Relaxed point defects in Sr2CoRuO6 (C2/m)

Each is one defect in a periodic cell, named by the atoms that it adds and removes. Nearby atoms may have rearranged, and its site needn't be the most stable one. Unless it was free, the lattice is the bulk crystal's, which may come from another functional.

One O vacancy (Co8O47Ru8Sr16, net moment 2 μB), relaxed in r2SCAN:
79
Lattice="9.5227 5.5715 0.2836 -9.5227 5.5715 -0.2836 -3.1997 -5.5715 9.1415" pbc="T T T"
Co 0.012 5.572 0.036
O -5.927 4.221 0.701
O -5.927 6.922 0.701
O -0.987 1.37 1.032
O -1.077 4.115 0.953
O -1.077 7.028 0.953
O -0.987 9.773 1.032
O 3.673 4.219 1.058
O 3.673 6.924 1.058
Sr -3.174 5.572 1.19
O -3.531 2.746 1.287
O -3.531 8.397 1.287
Sr 1.457 2.909 1.42
Sr 1.457 8.234 1.42
Sr 6.252 5.572 1.474
O 1.222 5.572 1.559
Ru -6.421 5.572 1.876
Ru -1.761 2.77 2.113
Ru -1.761 8.373 2.113
Ru 3.017 5.572 2.228
O -5.006 5.572 3.088
O -7.27 4.285 3.163
O -7.126 1.319 3.328
O -0.224 2.817 3.349
O -0.224 8.326 3.349
O 2.252 1.286 3.446
O 4.599 5.572 3.436
O -2.415 1.487 3.508
O -2.451 4.087 3.462
O -2.451 7.057 3.462
Sr -4.792 2.7 3.574
O 2.397 4.252 3.612
Sr -0.149 0 3.778
O 7.108 4.084 3.791
Sr -0.039 5.572 3.754
Sr 4.73 2.872 3.857
Co -6.337 0 4.451
Co -1.631 -2.812 4.63
Co 3.054 0 4.626
Co -1.631 2.812 4.63
Sr -7.915 2.781 5.297
O -5.641 4.281 5.444
Sr -3.148 0 5.53
O -10.343 1.456 5.469
Sr -3.139 5.572 5.467
O -5.545 -1.31 5.579
O -5.545 1.31 5.579
Sr 1.608 2.791 5.581
O -0.826 -1.505 5.746
O -7.748 0 5.719
O 3.882 1.29 5.728
O -0.826 1.505 5.746
O -0.82 4.115 5.753
O 1.697 0 5.927
O -3.008 -2.823 5.953
O -3.008 2.823 5.953
Ru -6.174 0 6.96
Ru -1.427 -2.799 7.149
Ru -1.427 2.799 7.149
Ru 3.305 0 7.158
Sr -9.408 0 7.572
O -4.41 0 7.679
Sr -4.681 -2.791 7.833
O 0.375 -2.783 7.844
Sr -4.681 2.791 7.833
O 0.375 2.783 7.844
Sr 0.086 0 7.943
O 5.068 0 7.861
O -6.84 -1.356 8.124
O -6.84 1.356 8.124
O -2.08 -1.426 8.275
O 2.674 -1.352 8.338
O -2.08 1.426 8.275
O 2.674 1.352 8.338
O -2.072 -4.165 8.369
O -2.072 4.165 8.369
Co -3.217 5.572 9.113
Co 1.58 -2.765 9.276
Co 1.58 2.765 9.276
